Relaxed crystal structures

AcMn2O6 (P-31m), relaxed in r2SCAN:
{"group": "P-31m", "cell": {"a": 4.957, "c": 5.331}, "sites": [["Mn", "2c", "1/3", "2/3", 0], ["Ac", "1b", 0, 0, 0.5], ["O", "6k", 0.3881, 0, 0.1989]]}

SmMn2O5 (Pbam), relaxed in r2SCAN:
{"group": "Pbam", "cell": {"a": 7.392, "b": 8.584, "c": 5.67}, "sites": [["Sm", "4g", 0.1402, 0.3273, 0], ["Mn", "4e", 0, 0, 0.2572], ["Mn", "4h", 0.0906, 0.6482, 0.5], ["O", "4f", 0, 0.5, 0.2756], ["O", "4g", 0.1594, 0.0523, 0], ["O", "4h", 0.1526, 0.0637, 0.5], ["O", "8i", 0.0991, 0.7941, 0.2486]]}

Mn2TeO6 (P42/mnm), relaxed in r2SCAN:
{"group": "P4_2/mnm", "cell": {"a": 4.681, "c": 8.883}, "sites": [["Mn", "4e", 0, 0, 0.3352], ["Te", "2a", 0, 0, 0], ["O", "4f", 0.3005, 0.3005, 0], ["O", "8j", 0.3123, 0.3123, 0.3338]]}

Mn2TeO6 (P21/c), relaxed in r2SCAN:
{"group": "P2_1/c", "cell": {"a": 9.111, "b": 13.039, "c": 6.499, "beta": 89.54}, "sites": [["Te", "4e", -0.0069, 0.8744, 0.7489], ["Te", "4e", 0.5067, 0.1261, 0.7487], ["Mn", "4e", 0.3331, 0.8692, 0.7517], ["Mn", "4e", 0.6646, 0.8812, 0.7493], ["Mn", "4e", 0.1757, 0.1232, 0.752], ["Mn", "4e", 0.8472, 0.1256, 0.7496], ["O", "4e", 0.1468, 0.7714, 0.7492], ["O", "4e", 0.1635, 0.9622, 0.7499], ["O", "4e", 0.8359, 0.9775, 0.7482], ["O", "4e", 0.8225, 0.7853, 0.7478], ["O", "4e", 0.5085, 0.9772, 0.751], ["O", "4e", 0.4999, 0.7763, 0.7512], ["O", "4e", 0.0161, 0.1236, 0.9535], ["O", "4e", 0.0136, 0.1235, 0.5509], ["O", "4e", 0.3406, 0.1228, 0.9395], ["O", "4e", 0.3401, 0.1226, 0.5621], ["O", "4e", 0.6634, 0.1293, 0.5495], ["O", "4e", 0.6659, 0.1294, 0.9437]]}
